Relaxed structures from a DFT study of CO on S's site in free-standing monolayer 2H-MoS2

They can include metastable forms and reference structures, such as a clean host or a free molecule. Learned potentials proposed many of the starting structures, and made any amorphous part.

A slab (CMo36OS71, charge +1, net moment 1 μB), relaxed in HSE06:
109
Lattice="18.902 0 0 -9.451 16.3696 0 0 0 19" pbc="T T F"
S -0.011 1.819 7.42
S 3.14 1.81 7.421
S 6.296 1.818 7.416
S 9.449 1.82 7.411
S 12.6 1.825 7.41
S 15.75 1.849 7.387
S -1.595 4.526 7.405
S 1.575 4.538 7.418
S 4.722 4.545 7.415
S 7.874 4.547 7.412
S 11.024 4.549 7.413
S 14.172 4.551 7.417
S -3.155 7.27 7.418
S -0.005 7.262 7.421
S 3.15 7.274 7.413
S 6.301 7.274 7.411
S 9.45 7.275 7.413
S 12.598 7.275 7.416
S -4.728 10 7.417
S -1.579 9.996 7.416
S 1.573 9.998 7.411
S 4.726 10.001 7.409
S 7.876 10.001 7.41
S 11.025 10.001 7.414
S -6.303 12.729 7.415
S -3.155 12.729 7.416
S -0.003 12.729 7.412
S 3.151 12.73 7.406
S 6.304 12.728 7.406
S 9.452 12.728 7.412
S 7.889 15.448 7.379
S -7.88 15.458 7.404
S -4.731 15.458 7.421
S -1.579 15.459 7.413
S 1.575 15.461 7.407
S 4.733 15.465 7.404
Mo 15.78 0.014 8.938
Mo 17.307 2.714 8.94
Mo 9.424 16.362 8.93
Mo 3.143 0.006 8.964
Mo 6.298 -0.001 8.964
Mo 9.451 0 8.958
Mo 12.605 0.004 8.953
Mo 1.552 2.722 8.988
Mo 4.721 2.729 8.966
Mo 7.873 2.729 8.96
Mo 11.024 2.73 8.96
Mo 14.177 2.729 8.963
Mo 0.006 5.429 8.962
Mo 3.148 5.455 8.964
Mo 6.299 5.456 8.96
Mo 9.448 5.456 8.961
Mo 12.597 5.456 8.965
Mo 15.748 5.452 8.969
Mo -1.579 8.176 8.966
Mo 1.575 8.18 8.961
Mo 4.726 8.183 8.959
Mo 7.874 8.184 8.96
Mo 11.023 8.184 8.963
Mo 14.173 8.182 8.966
Mo -3.152 10.909 8.964
Mo -0.001 10.908 8.96
Mo 3.15 10.911 8.956
Mo 6.302 10.913 8.957
Mo 9.448 10.911 8.96
Mo 12.598 10.912 8.964
Mo -4.731 13.639 8.966
Mo -1.577 13.64 8.961
Mo 1.577 13.641 8.955
Mo 4.731 13.641 8.95
Mo 7.876 13.647 8.956
Mo 11.022 13.639 8.961
S 3.168 1.815 10.523
S 6.302 1.818 10.511
S 9.449 1.818 10.507
S 12.598 1.815 10.506
S 15.767 1.809 10.493
C 0.368 1.918 10.522
S -1.575 4.518 10.494
S 7.874 4.547 10.509
S 11.021 4.546 10.511
S 14.168 4.547 10.515
S 1.58 4.558 10.523
S 4.729 4.55 10.513
S -3.154 7.274 10.516
S -0.002 7.261 10.507
S 3.152 7.278 10.51
S 6.3 7.276 10.509
S 9.447 7.275 10.51
S 12.596 7.275 10.514
S -4.728 10.002 10.513
S -1.574 10 10.511
S 1.576 10.001 10.507
S 4.726 10.004 10.505
S 7.873 10.003 10.508
S 11.022 10.003 10.511
S -6.306 12.73 10.513
S -3.151 12.73 10.511
S 0.003 12.731 10.505
S 3.155 12.734 10.501
S 6.3 12.734 10.503
S 9.446 12.73 10.507
S -7.9 15.466 10.496
S -4.731 15.459 10.512
S -1.574 15.459 10.509
S 1.581 15.46 10.502
S 4.743 15.469 10.489
S 7.881 15.479 10.501
O 0.039 1.822 11.621

A slab (CMo36OS71), relaxed in HSE06:
109
Lattice="18.902 0 0 -9.451 16.3696 0 0 0 19" pbc="T T F"
S 0.001 1.822 7.427
S -1.59 4.542 7.427
S 1.593 4.544 7.426
S -7.848 15.453 7.444
S 7.851 15.453 7.444
S 3.133 1.83 7.471
S 6.298 1.82 7.483
S 9.452 1.821 7.49
S 12.607 1.82 7.483
S 15.773 1.831 7.472
S 4.726 4.544 7.478
S 7.876 4.544 7.486
S 11.029 4.544 7.486
S 14.179 4.544 7.477
S -3.153 7.271 7.469
S 0.002 7.286 7.451
S 3.156 7.271 7.469
S 6.302 7.27 7.477
S 9.453 7.269 7.48
S 12.603 7.27 7.477
S -4.722 10.001 7.473
S -1.575 10.01 7.467
S 1.578 10.011 7.467
S 4.726 10.001 7.473
S 7.875 9.996 7.471
S 11.03 9.996 7.471
S -6.293 12.728 7.468
S -3.148 12.738 7.476
S 0.002 12.74 7.478
S 3.151 12.738 7.476
S 6.296 12.727 7.468
S 9.453 12.724 7.458
S -4.725 15.468 7.48
S -1.575 15.467 7.487
S 1.578 15.467 7.486
S 4.728 15.468 7.479
Mo 3.132 -0.001 9.015
Mo 6.296 0.004 9.032
Mo 9.453 0.002 9.036
Mo 12.61 0.004 9.032
Mo 15.773 -0.001 9.014
Mo 4.715 2.731 9.021
Mo 7.872 2.728 9.036
Mo 11.033 2.728 9.036
Mo 14.189 2.731 9.021
Mo -1.507 2.783 8.981
Mo 1.51 2.783 8.979
Mo -3.135 5.448 9.018
Mo 0.002 5.443 8.978
Mo 3.138 5.448 9.017
Mo 6.297 5.456 9.029
Mo 9.453 5.454 9.032
Mo 12.608 5.456 9.029
Mo -4.722 8.181 9.021
Mo -1.574 8.185 9.008
Mo 1.577 8.185 9.008
Mo 4.725 8.181 9.021
Mo 7.876 8.182 9.024
Mo 11.029 8.182 9.024
Mo -6.298 10.911 9.018
Mo -3.149 10.914 9.02
Mo 0.002 10.914 9.017
Mo 3.152 10.914 9.019
Mo 6.302 10.911 9.018
Mo 9.453 10.91 9.014
Mo -4.727 13.644 9.022
Mo -1.575 13.644 9.028
Mo 1.579 13.644 9.028
Mo 4.73 13.644 9.022
Mo 7.88 13.639 9.005
Mo 11.025 13.639 9.005
Mo 9.452 16.357 8.976
C 0.004 1.544 10.41
S 3.092 1.843 10.536
S 15.812 1.843 10.535
S 0.002 7.261 10.541
S 6.286 1.822 10.58
S 9.453 1.821 10.583
S 12.619 1.822 10.58
S -1.528 4.538 10.561
S 1.532 4.537 10.561
S 4.714 4.545 10.571
S 7.872 4.549 10.58
S 11.033 4.549 10.58
S 14.191 4.544 10.571
S -3.138 7.271 10.562
S 3.142 7.271 10.562
S 6.298 7.276 10.573
S 9.453 7.277 10.575
S 12.608 7.276 10.573
S -4.723 10.003 10.567
S -1.572 9.999 10.562
S 1.576 9.999 10.562
S 4.726 10.003 10.567
S 7.878 10.005 10.566
S 11.027 10.005 10.566
S -6.306 12.733 10.562
S -3.153 12.732 10.571
S 0.002 12.729 10.572
S 3.157 12.732 10.571
S 6.31 12.733 10.562
S 9.453 12.732 10.555
S -7.893 15.457 10.553
S -4.742 15.466 10.57
S -1.578 15.461 10.579
S 1.582 15.461 10.579
S 4.745 15.466 10.569
S 7.895 15.458 10.553
O -0.008 1.683 11.574

A slab (CMo36OS71, charge +2), relaxed in rev-vdW-DF2:
109
Lattice="19.0201 0 0 -9.5101 16.4719 0 0 0 19" pbc="T T F"
S 9.509 1.834 7.345
S 12.68 1.839 7.343
S 15.851 1.864 7.32
S -1.607 4.564 7.336
S 7.926 4.579 7.345
S 11.093 4.58 7.345
S 6.344 7.319 7.345
S 9.51 7.321 7.346
S 12.677 7.323 7.349
S -1.588 10.062 7.35
S 1.586 10.062 7.345
S 4.758 10.064 7.345
S 7.928 10.063 7.345
S 11.095 10.062 7.35
S -0.001 12.811 7.346
S 3.176 12.812 7.341
S 6.349 12.807 7.343
S -7.946 15.544 7.337
S 7.955 15.54 7.32
S -1.589 15.56 7.346
S 1.589 15.561 7.341
S 4.771 15.566 7.342
S -0.01 1.824 7.355
S 3.147 1.838 7.376
S 6.34 1.831 7.353
S 1.58 4.551 7.376
S 4.751 4.573 7.356
S 14.258 4.583 7.351
S -3.175 7.318 7.356
S -0.005 7.309 7.362
S 3.171 7.32 7.352
S -4.758 10.065 7.352
S -6.345 12.809 7.357
S -3.176 12.812 7.351
S 9.514 12.802 7.353
S -4.767 15.559 7.363
Mo 3.148 0.018 8.923
Mo 6.338 0.002 8.921
Mo 9.512 0.002 8.912
Mo 12.687 0.008 8.907
Mo 15.891 0.024 8.89
Mo 4.758 2.742 8.927
Mo 11.094 2.75 8.915
Mo 14.266 2.749 8.918
Mo 17.425 2.748 8.891
Mo 7.925 2.752 8.916
Mo 0.004 5.463 8.922
Mo 3.168 5.495 8.926
Mo 6.341 5.491 8.918
Mo 9.51 5.491 8.916
Mo 12.674 5.494 8.919
Mo 15.845 5.486 8.928
Mo -1.591 8.234 8.924
Mo 1.586 8.233 8.92
Mo 4.761 8.233 8.916
Mo 7.926 8.235 8.916
Mo 11.092 8.234 8.919
Mo 14.261 8.235 8.922
Mo -3.172 10.98 8.919
Mo 0.002 10.978 8.914
Mo 3.172 10.982 8.912
Mo 6.343 10.978 8.915
Mo 9.51 10.974 8.92
Mo 12.677 10.978 8.923
Mo -4.76 13.723 8.925
Mo -1.587 13.73 8.915
Mo 1.59 13.729 8.909
Mo 4.765 13.729 8.907
Mo 7.928 13.726 8.919
Mo 11.089 13.725 8.929
Mo 9.507 16.462 8.892
Mo 1.524 2.71 8.981
S 3.204 1.823 10.512
S 6.351 1.829 10.491
S 9.511 1.831 10.483
S 12.677 1.828 10.481
S 15.877 1.835 10.461
S -1.588 4.553 10.476
S 1.595 4.608 10.512
S 4.764 4.581 10.494
S 7.927 4.579 10.487
S 11.09 4.575 10.488
S 14.251 4.577 10.488
S -3.175 7.324 10.49
S -0.004 7.311 10.487
S 3.175 7.331 10.49
S 6.344 7.321 10.487
S 9.508 7.32 10.487
S 12.675 7.322 10.491
S -4.756 10.065 10.491
S -1.583 10.069 10.487
S 1.587 10.068 10.485
S 4.756 10.066 10.483
S 7.922 10.062 10.488
S 11.093 10.061 10.491
S -6.339 12.806 10.492
S -3.166 12.812 10.488
S 0.005 12.814 10.479
S 3.176 12.818 10.477
S 6.336 12.81 10.482
S 9.504 12.798 10.489
S -7.946 15.565 10.477
S -4.766 15.558 10.488
S -1.582 15.558 10.486
S 1.594 15.559 10.477
S 4.783 15.573 10.465
S 7.942 15.578 10.461
C 0.415 2.07 10.606
O 0.041 1.855 11.68

A slab (CMo36OS71, charge +1, net moment 1 μB), relaxed in r2SCAN+rVV10:
109
Lattice="19.0338 0 0 -9.5169 16.4837 0 0 0 19" pbc="T T F"
S -0.008 1.838 7.445
S 3.169 1.834 7.442
S 15.864 1.856 7.437
S -1.609 4.564 7.434
S 1.598 4.572 7.427
S -7.932 15.568 7.441
S 7.938 15.561 7.431
S 6.344 1.832 7.456
S 9.517 1.832 7.458
S 12.691 1.836 7.459
S 4.762 4.578 7.453
S 7.932 4.578 7.457
S 11.101 4.579 7.459
S 14.269 4.58 7.46
S -3.178 7.32 7.457
S -0.001 7.313 7.453
S 3.176 7.322 7.452
S 6.347 7.325 7.454
S 9.517 7.324 7.457
S 12.686 7.324 7.458
S -4.76 10.07 7.456
S -1.587 10.068 7.453
S 1.588 10.069 7.451
S 4.761 10.07 7.453
S 7.931 10.069 7.453
S 11.102 10.07 7.455
S -6.346 12.818 7.454
S -3.174 12.819 7.455
S 0.001 12.819 7.454
S 3.176 12.819 7.451
S 6.348 12.817 7.451
S 9.517 12.816 7.451
S -4.761 15.568 7.457
S -1.587 15.569 7.456
S 1.589 15.57 7.455
S 4.767 15.573 7.455
Mo 3.159 0.003 9.003
Mo 6.341 0.001 9.013
Mo 9.518 0 9.012
Mo 12.695 0.003 9.011
Mo 15.893 0.009 8.996
Mo 19.023 0.008 8.994
Mo 4.756 2.75 9.01
Mo 7.929 2.747 9.013
Mo 11.103 2.748 9.015
Mo 14.279 2.749 9.017
Mo -1.59 2.753 8.988
Mo 1.574 2.757 8.99
Mo 0.005 5.459 8.994
Mo 3.168 5.485 9.008
Mo 6.344 5.495 9.012
Mo 9.516 5.494 9.015
Mo 12.686 5.495 9.017
Mo 15.861 5.488 9.016
Mo -1.588 8.233 9.008
Mo 1.588 8.234 9.006
Mo 4.76 8.238 9.01
Mo 7.931 8.24 9.012
Mo 11.101 8.24 9.014
Mo 14.273 8.24 9.014
Mo -3.173 10.986 9.01
Mo 0.001 10.984 9.007
Mo 3.174 10.986 9.008
Mo 6.347 10.987 9.01
Mo 9.515 10.986 9.01
Mo 12.687 10.988 9.011
Mo -4.762 13.736 9.012
Mo -1.587 13.735 9.01
Mo 1.59 13.735 9.008
Mo 4.765 13.736 9.007
Mo 7.935 13.742 9.007
Mo 11.098 13.735 9.007
C 0.165 1.675 10.425
S 15.888 1.832 10.548
S -1.574 4.557 10.55
S 3.158 1.839 10.556
S 6.341 1.832 10.568
S 9.515 1.83 10.57
S 12.689 1.829 10.569
S 1.577 4.559 10.564
S 4.758 4.579 10.567
S 7.929 4.578 10.57
S 11.1 4.578 10.573
S 14.271 4.581 10.574
S -3.171 7.326 10.568
S 0.001 7.301 10.554
S 3.17 7.32 10.564
S 6.344 7.325 10.569
S 9.515 7.326 10.571
S 12.687 7.327 10.572
S -4.76 10.074 10.568
S -1.584 10.067 10.564
S 1.587 10.066 10.563
S 4.759 10.072 10.565
S 7.93 10.072 10.568
S 11.101 10.073 10.568
S -6.348 12.821 10.566
S -3.173 12.819 10.566
S 0.003 12.817 10.563
S 3.177 12.821 10.563
S 6.348 12.822 10.564
S 9.516 12.818 10.565
S -7.943 15.569 10.56
S -4.77 15.572 10.565
S -1.587 15.566 10.567
S 1.591 15.566 10.565
S 4.779 15.577 10.556
S 7.943 15.579 10.565
O 0.006 1.834 11.573

A slab (CMo36OS71, charge +1, net moment 1 μB), relaxed in rev-vdW-DF2:
109
Lattice="19.0201 0 0 -9.5101 16.4719 0 0 0 19" pbc="T T F"
S -0.007 1.823 7.42
S 3.172 1.828 7.418
S 6.342 1.83 7.431
S 9.511 1.831 7.433
S 12.681 1.835 7.432
S 15.848 1.85 7.404
S -1.595 4.556 7.431
S 1.585 4.576 7.418
S 4.76 4.576 7.427
S 7.929 4.576 7.432
S 11.096 4.577 7.436
S 14.263 4.577 7.439
S -3.172 7.314 7.443
S -0.004 7.31 7.442
S 3.172 7.32 7.432
S 6.344 7.322 7.432
S 9.513 7.321 7.437
S 12.68 7.32 7.442
S -4.757 10.063 7.444
S -1.588 10.059 7.441
S 1.583 10.06 7.435
S 4.757 10.064 7.433
S 7.928 10.063 7.436
S 11.096 10.063 7.442
S -6.345 12.81 7.443
S -3.176 12.809 7.441
S -0.003 12.808 7.435
S 3.172 12.808 7.43
S 6.347 12.807 7.433
S 9.512 12.806 7.44
S 7.944 15.542 7.405
S -7.948 15.554 7.431
S -4.766 15.557 7.441
S -1.589 15.556 7.434
S 1.585 15.557 7.429
S 4.762 15.559 7.428
Mo 3.151 0.019 8.997
Mo 6.335 0.002 9.003
Mo 9.51 -0.001 9
Mo 12.683 0.003 8.995
Mo 15.88 0.016 8.978
Mo 18.982 0.005 8.983
Mo 1.577 2.738 8.991
Mo 4.752 2.747 8.996
Mo 7.925 2.746 9
Mo 11.096 2.746 9.003
Mo 14.273 2.742 9.004
Mo 17.424 2.706 8.982
Mo 0.008 5.464 8.998
Mo 3.172 5.484 8.996
Mo 6.343 5.49 8.998
Mo 9.511 5.49 9.005
Mo 12.678 5.488 9.008
Mo 15.849 5.481 9.01
Mo -1.587 8.227 9.01
Mo 1.586 8.228 9.003
Mo 4.757 8.232 9.001
Mo 7.927 8.234 9.005
Mo 11.094 8.233 9.01
Mo 14.265 8.231 9.013
Mo -3.172 10.978 9.01
Mo 0 10.976 9.004
Mo 3.171 10.978 9
Mo 6.342 10.978 9.003
Mo 9.509 10.978 9.009
Mo 12.678 10.98 9.013
Mo -4.762 13.727 9.01
Mo -1.588 13.727 9.004
Mo 1.587 13.726 8.998
Mo 4.761 13.725 8.995
Mo 7.928 13.731 9.006
Mo 11.088 13.728 9.011
C 0.198 1.957 10.434
S 3.168 1.84 10.571
S 6.338 1.833 10.568
S 9.509 1.829 10.569
S 12.681 1.825 10.568
S 15.869 1.819 10.566
S -1.581 4.538 10.554
S 1.594 4.566 10.57
S 4.759 4.576 10.566
S 7.924 4.574 10.57
S 11.093 4.572 10.575
S 14.262 4.571 10.576
S -3.169 7.313 10.579
S 0.003 7.299 10.57
S 3.173 7.315 10.568
S 6.34 7.318 10.57
S 9.508 7.318 10.576
S 12.678 7.317 10.579
S -4.755 10.064 10.58
S -1.583 10.062 10.576
S 1.587 10.061 10.571
S 4.755 10.063 10.569
S 7.922 10.062 10.575
S 11.093 10.063 10.58
S -6.344 12.813 10.579
S -3.171 12.813 10.575
S 0.003 12.811 10.569
S 3.173 12.813 10.565
S 6.337 12.811 10.568
S 9.506 12.807 10.578
S -7.953 15.577 10.554
S -4.772 15.567 10.569
S -1.587 15.558 10.57
S 1.59 15.556 10.565
S 4.776 15.567 10.552
S 7.925 15.576 10.565
O 0.032 1.841 11.596

A slab (CMo36OS71, net moment 2 μB), relaxed in rev-vdW-DF2:
109
Lattice="19.0201 0 0 -9.5101 16.4719 0 0 0 19" pbc="T T F"
S 0 1.83 7.432
S 3.175 1.833 7.454
S 6.341 1.832 7.482
S 9.51 1.831 7.487
S 12.68 1.832 7.482
S 15.845 1.833 7.454
S -1.589 4.579 7.454
S 1.59 4.579 7.454
S 4.756 4.576 7.479
S 7.926 4.576 7.487
S 11.095 4.576 7.487
S 14.264 4.576 7.48
S -3.171 7.32 7.482
S 0 7.321 7.479
S 3.172 7.32 7.482
S 6.341 7.321 7.487
S 9.51 7.321 7.489
S 12.68 7.321 7.487
S -4.756 10.066 7.487
S -1.586 10.066 7.485
S 1.586 10.066 7.485
S 4.756 10.066 7.487
S 7.925 10.065 7.487
S 11.095 10.066 7.487
S -6.341 12.81 7.482
S -3.17 12.811 7.485
S 0 12.811 7.486
S 3.17 12.811 7.485
S 6.341 12.81 7.482
S 9.51 12.811 7.479
S -7.925 15.551 7.454
S -4.755 15.557 7.478
S -1.585 15.557 7.485
S 1.585 15.557 7.485
S 4.755 15.557 7.479
S 7.924 15.551 7.454
Mo 0 0.013 9.006
Mo 3.156 0.008 9.031
Mo 6.336 0.002 9.049
Mo 12.684 0.002 9.05
Mo 15.864 0.008 9.032
Mo -1.574 2.739 9.006
Mo 1.573 2.739 9.006
Mo 4.746 2.744 9.043
Mo 14.274 2.744 9.043
Mo -3.165 5.483 9.044
Mo 0 5.474 9.032
Mo 3.165 5.483 9.043
Mo -1.585 8.232 9.05
Mo 1.585 8.232 9.05
Mo -7.929 13.735 9.043
Mo -4.759 13.729 9.049
Mo 4.758 13.729 9.05
Mo 7.929 13.735 9.043
Mo 9.51 0 9.054
Mo 7.923 2.745 9.054
Mo 11.097 2.745 9.054
Mo 6.338 5.489 9.053
Mo 9.51 5.49 9.056
Mo 12.682 5.489 9.053
Mo -4.754 8.234 9.054
Mo 4.754 8.234 9.054
Mo 7.925 8.236 9.056
Mo 11.095 8.236 9.056
Mo -6.341 10.983 9.054
Mo -3.17 10.981 9.054
Mo 0 10.98 9.053
Mo 3.17 10.981 9.054
Mo 6.341 10.983 9.054
Mo 9.51 10.984 9.052
Mo -1.586 13.727 9.053
Mo 1.586 13.727 9.053
C 0 1.83 10.368
S 3.136 1.834 10.598
S 6.329 1.831 10.617
S 9.51 1.83 10.622
S 12.691 1.831 10.617
S 15.883 1.834 10.598
S -1.571 4.545 10.598
S 1.571 4.545 10.598
S 4.747 4.571 10.615
S 7.922 4.574 10.622
S 11.098 4.575 10.622
S 14.273 4.571 10.615
S -3.165 7.311 10.617
S 0 7.302 10.61
S 3.165 7.311 10.617
S 6.338 7.319 10.622
S 9.51 7.321 10.624
S 12.682 7.319 10.622
S -4.755 10.066 10.622
S -1.585 10.062 10.62
S 1.584 10.062 10.62
S 4.755 10.066 10.622
S 7.926 10.069 10.622
S 11.095 10.069 10.622
S -6.346 12.82 10.616
S -3.174 12.814 10.62
S 0 12.811 10.62
S 3.174 12.814 10.62
S 6.346 12.82 10.617
S 9.51 12.821 10.615
S -7.945 15.584 10.598
S -4.771 15.566 10.609
S -1.589 15.559 10.62
S 1.589 15.558 10.62
S 4.771 15.566 10.609
S 7.945 15.584 10.598
O -0.002 1.831 11.568

A slab (CMo36OS71, charge -1, net moment 1 μB), relaxed in rev-vdW-DF2:
109
Lattice="19.0201 0 0 -9.5101 16.4719 0 0 0 19" pbc="T T F"
S 0 1.822 7.43
S 3.194 1.816 7.47
S 6.346 1.827 7.52
S 9.51 1.828 7.53
S 12.675 1.828 7.52
S 15.826 1.817 7.469
S -1.581 4.591 7.482
S 1.581 4.593 7.48
S 4.756 4.574 7.512
S 7.926 4.574 7.529
S 11.094 4.574 7.529
S 14.264 4.574 7.513
S -3.169 7.326 7.52
S 0 7.328 7.515
S 3.169 7.326 7.52
S 6.34 7.323 7.53
S 9.51 7.323 7.534
S 12.681 7.323 7.531
S -4.754 10.068 7.533
S -1.584 10.069 7.53
S 1.584 10.069 7.53
S 4.754 10.068 7.533
S 7.925 10.069 7.533
S 11.096 10.069 7.534
S -6.338 12.812 7.525
S -3.167 12.809 7.53
S 0 12.81 7.533
S 3.166 12.809 7.53
S 6.338 12.812 7.524
S 9.51 12.817 7.522
S -4.746 15.55 7.513
S 4.745 15.549 7.512
S -7.921 15.551 7.485
S -1.581 15.553 7.528
S 1.581 15.553 7.528
S 7.92 15.55 7.483
Mo -0.003 0.028 9.027
Mo 1.585 2.717 9.004
Mo 17.436 2.713 9.005
Mo 3.169 0.01 9.059
Mo 15.851 0.009 9.058
Mo 4.743 2.738 9.072
Mo 7.922 2.743 9.095
Mo 11.098 2.743 9.095
Mo 14.277 2.738 9.073
Mo -3.161 5.483 9.07
Mo 0.001 5.483 9.063
Mo 3.162 5.483 9.069
Mo 6.336 5.487 9.09
Mo 9.51 5.489 9.099
Mo 12.685 5.487 9.091
Mo -4.751 8.234 9.096
Mo -1.583 8.234 9.091
Mo 1.583 8.234 9.09
Mo 4.751 8.234 9.096
Mo 7.924 8.238 9.1
Mo 11.096 8.238 9.1
Mo -6.34 10.987 9.099
Mo -3.168 10.982 9.1
Mo 0 10.981 9.1
Mo 3.168 10.982 9.1
Mo 6.34 10.987 9.099
Mo 9.51 10.99 9.097
Mo -7.925 13.743 9.08
Mo -4.754 13.728 9.091
Mo -1.585 13.726 9.099
Mo 1.584 13.726 9.099
Mo 4.754 13.728 9.091
Mo 7.925 13.743 9.08
Mo -3.17 16.47 9.088
Mo 0 16.47 9.097
Mo 3.17 16.47 9.088
C 0.007 1.925 10.358
S 3.121 1.831 10.626
S 15.9 1.829 10.627
S -1.571 4.52 10.613
S 1.572 4.521 10.614
S 4.737 4.565 10.644
S 14.283 4.565 10.644
S 0 7.299 10.649
S -7.948 15.605 10.623
S -4.771 15.568 10.646
S 4.771 15.568 10.645
S 7.946 15.606 10.624
S 6.322 1.83 10.653
S 9.51 1.83 10.663
S 12.698 1.829 10.653
S 7.919 4.573 10.662
S 11.101 4.573 10.662
S -3.161 7.303 10.654
S 3.161 7.303 10.653
S 6.334 7.316 10.662
S 9.51 7.321 10.666
S 12.686 7.316 10.662
S -4.754 10.065 10.666
S -1.584 10.06 10.665
S 1.584 10.06 10.665
S 4.754 10.065 10.665
S 7.926 10.073 10.666
S 11.094 10.073 10.666
S -6.347 12.828 10.658
S -3.173 12.815 10.665
S 0 12.811 10.667
S 3.173 12.815 10.665
S 6.346 12.828 10.658
S 9.51 12.835 10.652
S -1.59 15.559 10.663
S 1.59 15.559 10.663
O 0.004 1.835 11.57

A slab (CMo36OS71, charge -2), relaxed in rev-vdW-DF2:
109
Lattice="19.0201 0 0 -9.5101 16.4719 0 0 0 19" pbc="T T F"
S 0 1.83 7.421
S 3.193 1.813 7.486
S 6.345 1.824 7.541
S 12.676 1.824 7.541
S 15.828 1.814 7.487
S -1.582 4.603 7.486
S 1.582 4.603 7.486
S 4.75 4.572 7.533
S 14.27 4.573 7.533
S -3.167 7.328 7.541
S 0 7.338 7.531
S 3.167 7.328 7.541
S -6.332 12.811 7.541
S 6.332 12.811 7.541
S 9.51 12.817 7.533
S -7.9 15.546 7.487
S -4.741 15.549 7.531
S 4.741 15.549 7.531
S 7.899 15.545 7.486
S 9.51 1.825 7.556
S 7.924 4.572 7.553
S 11.096 4.572 7.553
S 6.336 7.322 7.552
S 9.51 7.321 7.556
S 12.684 7.322 7.553
S -4.751 10.069 7.556
S -1.583 10.074 7.553
S 1.583 10.074 7.553
S 4.751 10.068 7.556
S 7.922 10.069 7.553
S 11.098 10.069 7.553
S -3.163 12.809 7.553
S 0 12.812 7.558
S 3.163 12.809 7.553
S -1.579 15.552 7.553
S 1.579 15.552 7.553
Mo -0.001 0.023 9.007
Mo -1.564 2.735 9.007
Mo 1.566 2.733 9.006
Mo 3.169 0.001 9.072
Mo 15.851 0.001 9.072
Mo 4.74 2.734 9.088
Mo 7.92 2.74 9.118
Mo 11.1 2.74 9.118
Mo 14.281 2.734 9.088
Mo -3.153 5.483 9.088
Mo -0.001 5.49 9.072
Mo 3.152 5.483 9.088
Mo 6.331 5.486 9.111
Mo 9.51 5.488 9.12
Mo 12.689 5.486 9.112
Mo -4.748 8.235 9.118
Mo -1.581 8.239 9.111
Mo 1.581 8.239 9.111
Mo 4.748 8.234 9.118
Mo 7.922 8.237 9.12
Mo 11.098 8.238 9.12
Mo -6.338 10.988 9.118
Mo -3.166 10.983 9.124
Mo 0 10.983 9.125
Mo 3.167 10.983 9.124
Mo 6.338 10.988 9.118
Mo 9.51 10.991 9.112
Mo -7.923 13.746 9.088
Mo -4.75 13.728 9.111
Mo -1.583 13.726 9.125
Mo 1.584 13.726 9.125
Mo 4.75 13.728 9.111
Mo 7.923 13.746 9.088
Mo -3.169 16.467 9.111
Mo 0 16.468 9.124
Mo 3.169 16.467 9.111
C 0 1.831 10.354
S 3.102 1.835 10.632
S 15.919 1.836 10.631
S -1.555 4.514 10.631
S 1.555 4.513 10.63
S -7.964 15.614 10.631
S 7.963 15.614 10.632
S 6.316 1.828 10.675
S 9.51 1.83 10.687
S 12.705 1.828 10.675
S 4.728 4.56 10.66
S 7.915 4.572 10.683
S 11.104 4.572 10.683
S 14.292 4.56 10.66
S -3.156 7.301 10.675
S 0 7.297 10.665
S 3.156 7.301 10.674
S 6.332 7.315 10.682
S 9.51 7.321 10.686
S 12.688 7.315 10.683
S -4.754 10.067 10.687
S -1.584 10.061 10.689
S 1.584 10.061 10.689
S 4.754 10.066 10.687
S 7.926 10.076 10.683
S 11.094 10.076 10.683
S -6.35 12.834 10.675
S -3.174 12.815 10.69
S 0 12.811 10.694
S 3.174 12.815 10.69
S 6.35 12.833 10.675
S 9.51 12.843 10.66
S -4.776 15.569 10.666
S -1.59 15.558 10.69
S 1.59 15.558 10.69
S 4.776 15.569 10.666
O 0 1.831 11.579
